Relaxed structures: In0.3125Ga0.6875P/In0.0625Al0.9375As0.5P0.5 on GaP(001)

Each layer is strained to the substrate's lattice, and an alloy is one quasirandom cell.

Bulk In0.0625Al0.9375As0.5P0.5, strained in its (001) plane (15 Al, 8 As, 1 In and 8 P atoms), relaxed in r2SCAN+rVV10:
32
Lattice="7.6863 0 0 0 7.6863 0 0 0 11.4686" pbc="T T T"
In 0.042 7.645 0.713
Al 3.842 3.846 0.81
Al 0.003 3.888 0.762
Al 3.795 7.684 0.771
P 1.906 3.859 2.172
P 5.783 3.861 2.171
P 1.998 7.676 2.264
As 5.686 7.677 2.264
Al 1.891 1.943 3.564
Al 5.803 1.991 3.609
Al 1.932 5.747 3.606
Al 5.76 5.702 3.651
P 0.018 1.939 4.998
As 3.832 1.947 5.017
P 0.017 5.748 4.997
P 3.83 5.738 5.01
Al 0.046 3.845 6.404
Al 3.796 3.891 6.448
Al 3.842 7.637 6.402
Al 0.003 7.685 6.358
P 1.917 3.857 7.84
As 5.767 3.856 7.837
As 1.909 7.669 7.86
As 5.779 7.667 7.858
Al 1.94 1.977 9.248
Al 5.741 1.931 9.292
Al 1.892 5.704 9.296
Al 5.791 5.746 9.34
As 0.01 2.035 10.685
P 0.011 5.649 10.689
As 3.825 1.932 10.781
As 3.827 5.752 10.778

A superlattice of the two layers (22 Al, 10 As, 15 Ga, 11 In and 38 P atoms), relaxed in r2SCAN:
96
Lattice="7.6863 0 0 0 7.6863 0 0 0 34.3394" pbc="T T T"
In 0.042 3.862 0.711
In 3.812 7.641 0.728
In 0.038 7.67 0.682
Ga 3.802 3.901 0.799
P 5.693 3.943 2.156
P 5.783 7.592 2.227
P 1.99 3.852 2.299
P 1.911 0.007 2.354
In 5.759 1.941 3.644
Ga 5.764 5.751 3.628
Ga 1.937 1.938 3.692
Ga 1.925 5.762 3.684
P 3.871 5.766 5.019
P 7.661 5.753 5.021
P 0.083 1.931 5.127
P 3.768 1.923 5.14
Ga 3.853 3.879 6.425
Ga 7.679 3.874 6.433
Ga 3.853 7.652 6.426
Ga 7.678 7.655 6.434
P 1.926 3.944 7.74
P 5.75 0.002 7.828
P 5.762 3.845 7.811
P 1.934 7.581 7.755
In 1.939 1.929 9.204
Ga 5.745 1.936 9.207
Ga 1.939 5.751 9.188
Ga 5.751 5.755 9.195
P 0.014 5.767 10.502
P 7.587 1.91 10.625
P 3.831 5.693 10.577
P 3.938 2.006 10.7
In 0.004 3.88 12.137
Ga 3.849 3.888 12.085
In 3.842 7.653 12.143
In 0.009 7.64 12.158
P 2.045 3.847 13.601
P 5.646 3.959 13.563
P 5.762 7.57 13.714
P 1.934 0.005 13.763
Ga 1.971 1.975 15.047
Ga 1.965 5.718 15.04
In 5.724 1.965 15.062
Ga 5.715 5.717 15.092
P 0.108 2.051 16.446
P 0.012 5.626 16.351
P 3.822 5.746 16.508
P 3.741 1.932 16.588
In 0.053 7.652 17.813
Al 0.028 3.869 17.897
Al 3.82 3.856 17.932
Al 3.781 7.666 17.888
P 1.911 3.872 19.317
P 5.78 3.855 19.268
P 1.995 7.662 19.386
As 5.689 7.678 19.357
Al 1.896 1.937 20.672
Al 5.798 1.989 20.706
Al 5.762 5.699 20.742
Al 1.929 5.751 20.737
P 0.014 1.938 22.091
As 3.835 1.945 22.121
P 0.006 5.748 22.102
P 3.84 5.738 22.114
Al 7.685 0.001 23.449
Al 0.042 3.842 23.497
Al 3.799 3.89 23.548
Al 3.846 7.635 23.5
P 1.912 3.858 24.93
As 5.771 3.855 24.932
As 1.906 7.668 24.943
As 5.781 7.667 24.947
Al 1.934 1.973 26.329
Al 5.747 1.927 26.376
Al 1.885 5.707 26.379
Al 5.798 5.75 26.426
As 3.826 1.93 27.843
As 0.01 2.021 27.774
P 0.012 5.665 27.781
As 3.827 5.755 27.844
Al 3.794 0 29.299
Al 3.846 3.843 29.328
Al 7.685 3.886 29.296
In 0.037 7.648 29.301
P 1.914 3.852 30.677
P 5.774 3.86 30.694
P 2.029 7.682 30.818
As 5.651 7.676 30.825
Al 1.915 1.965 32.098
Al 5.779 2.005 32.146
Al 1.959 5.723 32.116
Al 5.726 5.684 32.191
P 0.028 5.752 33.422
P 0.019 1.936 33.455
As 3.829 2.052 33.587
P 3.809 5.64 33.567
